Relaxed crystal structures

La3Sn2O (Pnma), relaxed in r2SCAN:
{"group": "Pnma", "cell": {"a": 9.415, "b": 4.304, "c": 18.276}, "sites": [["La", "4c", 0.0234, 0.25, 0.1083], ["La", "4c", 0.1385, 0.25, 0.5786], ["La", "4c", 0.3237, 0.25, 0.767], ["Sn", "4c", 0.2482, 0.25, 0.9546], ["Sn", "4c", 0.4172, 0.25, 0.2167], ["O", "4c", 0.3655, 0.25, 0.6351]]}

La3Sn4 (Cmcm), relaxed in r2SCAN:
{"group": "Cmcm", "cell": {"a": 4.578, "b": 11.982, "c": 15.995}, "sites": [["La", "4c", 0, 0.0447, 0.25], ["La", "8f", 0, 0.3288, 0.097], ["Sn", "4a", 0, 0, 0], ["Sn", "4c", 0, 0.7737, 0.25], ["Sn", "8f", 0, 0.3829, 0.6077]]}

CaLaSn2 (Amm2), relaxed in r2SCAN:
{"group": "Amm2", "cell": {"a": 4.389, "b": 4.831, "c": 11.79}, "sites": [["Ca", "2a", 0, 0, 0], ["La", "2b", 0.5, 0, 0.2705], ["Sn", "2a", 0, 0, 0.7196], ["Sn", "2b", 0.5, 0, 0.5488]]}

CaLaSn2 (Pmmn), relaxed in r2SCAN:
{"group": "Pmmn", "origin": 2, "cell": {"a": 4.837, "b": 4.411, "c": 11.759}, "sites": [["Ca", "2a", 0.25, 0.25, 0.8872], ["La", "2b", 0.25, 0.75, 0.6163], ["Sn", "2a", 0.25, 0.25, 0.165], ["Sn", "2b", 0.25, 0.75, 0.3344]]}

CaLa5Sn3 (P63/mcm), relaxed in r2SCAN:
{"group": "P6_3/mcm", "cell": {"a": 9.821, "c": 6.953}, "sites": [["Ca", "2b", 0, 0, 0], ["La", "4d", "1/3", "2/3", 0], ["La", "6g", 0.3331, 0, 0.25], ["Sn", "6g", 0.6679, 0, 0.25]]}

CaLa5Sn3 (Pnma), relaxed in r2SCAN:
{"group": "Pnma", "cell": {"a": 8.405, "b": 14.611, "c": 10.2}, "sites": [["Ca", "4c", 0.0333, 0.25, 0.8334], ["La", "8d", 0.0466, 0.5861, 0.828], ["La", "4c", 0.1412, 0.25, 0.4441], ["La", "8d", 0.133, 0.5866, 0.4297], ["Sn", "4c", 0.2394, 0.25, 0.1293], ["Sn", "8d", 0.2383, 0.5776, 0.126]]}

La3RuSn2 (Pnma), relaxed in r2SCAN:
{"group": "Pnma", "cell": {"a": 13.079, "b": 4.372, "c": 12.686}, "sites": [["La", "4c", 0.0499, 0.25, 0.1311], ["La", "4c", 0.2411, 0.25, 0.7901], ["La", "4c", 0.3822, 0.25, 0.0403], ["Ru", "4c", 0.1395, 0.25, 0.3704], ["Sn", "4c", 0.3117, 0.25, 0.4952], ["Sn", "4c", 0.4942, 0.25, 0.8108]]}

La2Sn3 (P-1), relaxed in r2SCAN:
{"group": "P-1", "cell": {"a": 6.572, "b": 8.758, "c": 11.383, "alpha": 107.55, "beta": 96.84, "gamma": 99.92}, "sites": [["La", "2i", 0.0417, 0.2463, 0.4476], ["La", "2i", 0.1321, 0.249, 0.8788], ["La", "2i", 0.3265, 0.536, 0.2451], ["La", "2i", 0.4417, 0.0706, 0.1648], ["Sn", "2i", 0.0511, 0.8486, 0.8798], ["Sn", "2i", 0.1822, 0.5439, 0.7241], ["Sn", "2i", 0.2248, 0.9078, 0.3655], ["Sn", "2i", 0.333, 0.0983, 0.6339], ["Sn", "2i", 0.3463, 0.6663, 0.9953], ["Sn", "2i", 0.437, 0.6611, 0.5533]]}
